Relaxed surfaces of C3Ti4Te (P63/mmc)

Miller indices refer to the conventional cell with roughly a = 3.2 Å, c = 22.4 Å. A slab's termination, or an adsorbate's site, needn't be the most stable one. Unless it was free, the lattice is the bulk crystal's, which may come from another functional.

A (0001) slab (12 C, 4 Te and 16 Ti atoms), relaxed in r2SCAN:
32
Lattice="3.2056 0 0 0 5.5522 0 0 0 37.1809" pbc="T T F"
Te 1.603 0.999 7.296
Ti 0 0.009 9.456
Ti 1.603 2.752 9.502
C 0 1.841 10.446
C 1.603 4.625 10.445
Ti 1.603 0.905 11.813
Ti 0 3.718 11.807
C 1.603 2.772 12.954
C 0 5.548 12.966
Ti 0 1.846 14.139
Ti 1.603 4.623 14.145
C 1.603 0.922 15.457
C 0 3.696 15.456
Ti 1.603 2.771 16.461
Ti 0 5.547 16.463
Te 0 1.845 18.592
Te 1.603 4.621 18.588
Ti 1.603 2.771 20.717
Ti 0 5.548 20.72
C 1.603 0.92 21.725
C 0 3.698 21.724
Ti 0 1.847 23.036
Ti 1.603 4.622 23.042
C 1.603 2.772 24.214
C 0 5.548 24.227
Ti 1.603 0.942 25.374
Ti 0 3.681 25.368
C 0 1.849 26.736
C 1.603 4.617 26.735
Ti 1.603 2.785 27.725
Ti 0 5.528 27.679
Te 0 3.775 29.884

A (0001) slab (6 C, 2 Te and 8 Ti atoms), relaxed in r2SCAN with the first 9 atoms held:
16
Lattice="3.2056 0 0 -1.6028 2.7761 0 0 0 35.054" pbc="T T F"
Ti 1.603 0.925 11.803
C 0 0 12.97
Ti 0 1.851 14.138
C 1.603 0.925 15.461
Ti 0 0 16.464
Te 0 1.851 18.59
Ti 0 0 20.717
C 1.603 0.925 21.72
Ti 0 1.851 23.043
Te 1.603 0.925 7.318
Ti 0 0 9.451
C 0 1.851 10.471
C 0 0 24.228
Ti 1.603 0.925 25.367
C 0 1.851 26.772
Ti 0 0 27.685
